Relaxed crystal structures

CBi (Fmmm), relaxed in r2SCAN+rVV10:
{"group": "Fmmm", "cell": {"a": 4.272, "b": 7.221, "c": 38.151}, "sites": [["C", "8g", 0.1661, 0, 0], ["C", "16o", 0.166, 0.3333, 0], ["Bi", "8i", 0, 0, 0.0949], ["Bi", "8i", 0, 0, 0.2228], ["Bi", "8i", 0, 0, 0.3508]]}

CBi (C2/m), relaxed in r2SCAN+rVV10:
{"group": "C2/m", "cell": {"a": 11.93, "b": 4.515, "c": 4.701, "beta": 117.21}, "sites": [["C", "4i", 0.0569, 0, 0.0419], ["Bi", "4i", 0.2623, 0, 0.2364]]}

CBi (P2), relaxed in r2SCAN+rVV10:
{"group": "P2", "cell": {"a": 4.925, "b": 4.301, "c": 81.982, "beta": 92.58}, "sites": [["Bi", "2e", 0.978, -0.0006, 0.0198], ["Bi", "2e", 0.5073, 0.4995, 0.0591], ["Bi", "2e", 0.0372, -0.0005, 0.0988], ["Bi", "2e", 0.5665, 0.4996, 0.138], ["Bi", "2e", 0.096, -0.0004, 0.1778], ["Bi", "2e", 0.6256, 0.4997, 0.217], ["Bi", "2e", 0.1556, -0.0002, 0.2567], ["Bi", "2e", 0.6826, 0.4999, 0.2958], ["Bi", "2e", 0.2174, 0, 0.3364], ["Bi", "2e", 0.7401, 0.4997, 0.3739], ["Bi", "2e", 0.5516, 0.4994, 0.0198], ["Bi", "2e", 0.0812, -0.0005, 0.0591], ["Bi", "2e", 0.6106, 0.4995, 0.0988], ["Bi", "2e", 0.1401, -0.0004, 0.138], ["Bi", "2e", 0.67, 0.4996, 0.1777], ["Bi", "2e", 0.1992, -0.0003, 0.217], ["Bi", "2e", 0.7284, 0.4998, 0.2567], ["Bi", "2e", 0.2593, -0.0001, 0.2958], ["Bi", "2e", 0.7854, 0.5, 0.3364], ["Bi", "2e", 0.3187, -0.0003, 0.374], ["C", "1b", 0, 0.8781, 0.5], ["C", "1b", 0, 0.2111, 0.5], ["C", "1d", 0.5, 0.8781, 0.5], ["C", "1d", 0.5, 0.2111, 0.5], ["C", "2e", 0.25, 0.3781, 0.5], ["C", "2e", 0.25, 0.7111, 0.5], ["C", "2e", -0.0313, 0.2099, 0.4592], ["C", "2e", -0.0313, 0.543, 0.4592], ["C", "2e", 0.4687, 0.21, 0.4592], ["C", "2e", 0.4687, 0.543, 0.4592], ["C", "2e", 0.2187, 0.7099, 0.4592], ["C", "2e", 0.2187, 0.043, 0.4592], ["C", "2e", 0.7187, 0.71, 0.4592], ["C", "2e", 0.7187, 0.043, 0.4592], ["C", "2e", -0.0627, 0.8796, 0.4183], ["C", "2e", -0.0627, 0.2126, 0.4183], ["C", "2e", 0.4373, 0.8796, 0.4184], ["C", "2e", 0.4373, 0.2126, 0.4184], ["C", "2e", 0.1872, 0.3796, 0.4183], ["C", "2e", 0.1872, 0.7126, 0.4183], ["C", "2e", 0.6873, 0.3796, 0.4184], ["C", "2e", 0.6873, 0.7126, 0.4184]]}

CBi (P-3), relaxed in r2SCAN+rVV10:
{"group": "P-3", "cell": {"a": 4.292, "c": 99.972}, "sites": [["Bi", "2d", "1/3", "2/3", 0.0132], ["Bi", "2c", 0, 0, 0.0304], ["Bi", "2d", "2/3", "1/3", 0.0568], ["Bi", "2d", "1/3", "2/3", 0.074], ["Bi", "2c", 0, 0, 0.1005], ["Bi", "2d", "2/3", "1/3", 0.1177], ["Bi", "2d", "1/3", "2/3", 0.1441], ["Bi", "2c", 0, 0, 0.1613], ["Bi", "2d", "2/3", "1/3", 0.1878], ["Bi", "2d", "1/3", "2/3", 0.205], ["Bi", "2c", 0, 0, 0.2316], ["Bi", "2d", "2/3", "1/3", 0.2487], ["Bi", "2d", "1/3", "2/3", 0.2754], ["Bi", "2c", 0, 0, 0.2925], ["Bi", "2d", "2/3", "1/3", 0.3193], ["Bi", "2d", "1/3", "2/3", 0.3364], ["Bi", "2c", 0, 0, 0.3635], ["Bi", "2d", "2/3", "1/3", 0.3806], ["C", "2c", 0, 0, 0.4163], ["C", "2d", "1/3", "2/3", 0.4163], ["C", "2d", "2/3", "1/3", 0.4164], ["C", "6g", 0.3333, 0, 0.4163], ["C", "2c", 0, 0, 0.4498], ["C", "2d", "1/3", "2/3", 0.4498], ["C", "2d", "2/3", "1/3", 0.4498], ["C", "6g", 0.6667, 0, 0.4498], ["C", "2c", 0, 0, 0.4833], ["C", "2d", "1/3", "2/3", 0.4833], ["C", "2d", "2/3", "1/3", 0.4833], ["C", "6g", 0.3333, 0, 0.4833]]}

CBi (P21), relaxed in r2SCAN+rVV10:
{"group": "P2_1", "cell": {"a": 4.917, "b": 4.296, "c": 82.193, "beta": 85.36}, "sites": [["Bi", "2a", 1.1292, -0.0114, 0.0179], ["Bi", "2a", 0.5493, 0.4891, 0.0234], ["Bi", "2a", 0.0133, 0, 0.0556], ["Bi", "2a", 0.5747, 0.4975, 0.0609], ["Bi", "2a", 1.0363, 0.7213, 0.097], ["Bi", "2a", 0.5959, 0.2181, 0.1021], ["Bi", "2a", 0.0581, 0.7301, 0.1345], ["Bi", "2a", 0.4812, 0.2305, 0.1397], ["Bi", "2a", 1.1324, 0.2597, 0.18], ["Bi", "2a", 0.716, 0.7597, 0.1756], ["Bi", "2a", 0.1503, 0.26, 0.2178], ["Bi", "2a", 0.5849, 0.7599, 0.2142], ["Bi", "2a", 1.0083, 0.2602, 0.2583], ["Bi", "2a", 0.5869, -0.2398, 0.2548], ["Bi", "2a", 0.0293, 0.2607, 0.2968], ["Bi", "2a", 0.4579, -0.2394, 0.2936], ["Bi", "2a", 0.9092, 0.2618, 0.3379], ["Bi", "2a", 0.4821, 0.7618, 0.3346], ["Bi", "2a", -0.0679, 0.262, 0.3753], ["Bi", "2a", 0.3586, 0.762, 0.3721], ["C", "2a", 0.125, 0.919, 0.5], ["C", "2a", 0.125, 0.252, 0.5], ["C", "2a", 0.625, 0.919, 0.5], ["C", "2a", 0.625, 0.252, 0.5], ["C", "2a", 0.1808, 0.2516, 0.4592], ["C", "2a", 0.1808, 0.5846, 0.4592], ["C", "2a", 0.6808, 0.2516, 0.4592], ["C", "2a", 0.6808, 0.5846, 0.4592], ["C", "2a", 0.4308, 0.7516, 0.4592], ["C", "2a", 0.4308, 0.0846, 0.4592], ["C", "2a", 0.9308, 0.7516, 0.4592], ["C", "2a", 0.9308, 0.0846, 0.4592], ["C", "2a", 0.2368, 0.9163, 0.4183], ["C", "2a", -0.0133, 0.0833, 0.4184], ["C", "2a", 0.7368, 0.9163, 0.4183], ["C", "2a", 0.4868, 0.0833, 0.4183], ["C", "2a", 0.4868, 0.4163, 0.4183], ["C", "2a", 0.2368, 0.5833, 0.4183], ["C", "2a", 0.9868, 0.4163, 0.4184], ["C", "2a", 0.7367, 0.5833, 0.4183]]}

CBi (C2/m), relaxed in r2SCAN+rVV10:
{"group": "C2/m", "cell": {"a": 8.493, "b": 4.847, "c": 89.545, "beta": 88.21}, "sites": [["Bi", "4i", 0.8556, 0, 0.0105], ["Bi", "4i", 0.1847, 0, 0.0502], ["Bi", "4i", 0.5141, 0, 0.0899], ["Bi", "4i", 0.8442, 0, 0.1295], ["Bi", "4i", 0.1755, 0, 0.1692], ["Bi", "4i", 0.5084, 0, 0.209], ["Bi", "4i", 0.8439, 0, 0.2488], ["Bi", "4i", 0.1829, 0, 0.2888], ["Bi", "4i", 0.5264, 0, 0.329], ["Bi", "4i", -0.1267, 0, 0.37], ["Bi", "4i", 0.4734, 0, 0.0291], ["Bi", "4i", 0.8027, 0, 0.0687], ["Bi", "4i", 0.1326, 0, 0.1083], ["Bi", "4i", 0.4634, 0, 0.1479], ["Bi", "4i", 0.7959, 0, 0.1875], ["Bi", "4i", 0.1307, 0, 0.2271], ["Bi", "4i", 0.4688, 0, 0.2666], ["Bi", "4i", 0.8116, 0, 0.3061], ["Bi", "4i", 0.1613, 0, 0.3459], ["Bi", "4i", 0.5219, 0, 0.386], ["C", "4i", 0.1668, 0, 0.5], ["C", "4i", 0.3332, 0, 0.5], ["C", "8j", 0.0832, 0.25, 0.5], ["C", "4i", 0.0118, 0, 0.4627], ["C", "4i", 0.3454, 0, 0.4627], ["C", "4i", 0.5118, 0, 0.4627], ["C", "4i", 0.8454, 0, 0.4627], ["C", "8j", 0.2618, 0.25, 0.4627], ["C", "8j", 0.0954, 0.25, 0.4627], ["C", "4i", 0.1924, 0, 0.4254], ["C", "4i", 0.3587, 0, 0.4254], ["C", "4i", 0.6924, 0, 0.4254], ["C", "4i", 0.8587, 0, 0.4254], ["C", "8j", 0.1087, 0.25, 0.4254], ["C", "8j", 0.4424, 0.25, 0.4254]]}

CBi (P21/c), relaxed in r2SCAN+rVV10:
{"group": "P2_1/c", "cell": {"a": 33.061, "b": 4.926, "c": 4.302, "beta": 90.92}, "sites": [["C", "4e", 0.0507, 0.125, 0.0873], ["C", "4e", 0.0507, 0.125, 0.7544], ["C", "4e", 0.0505, 0.625, 0.0873], ["C", "4e", 0.0505, 0.625, 0.7544], ["Bi", "4e", 0.1605, -0.039, 0.4589], ["Bi", "4e", 0.2533, 0.4662, 0.9701], ["Bi", "4e", 0.3542, -0.0384, 0.4823], ["Bi", "4e", 0.4508, 0.4638, 0.994]]}
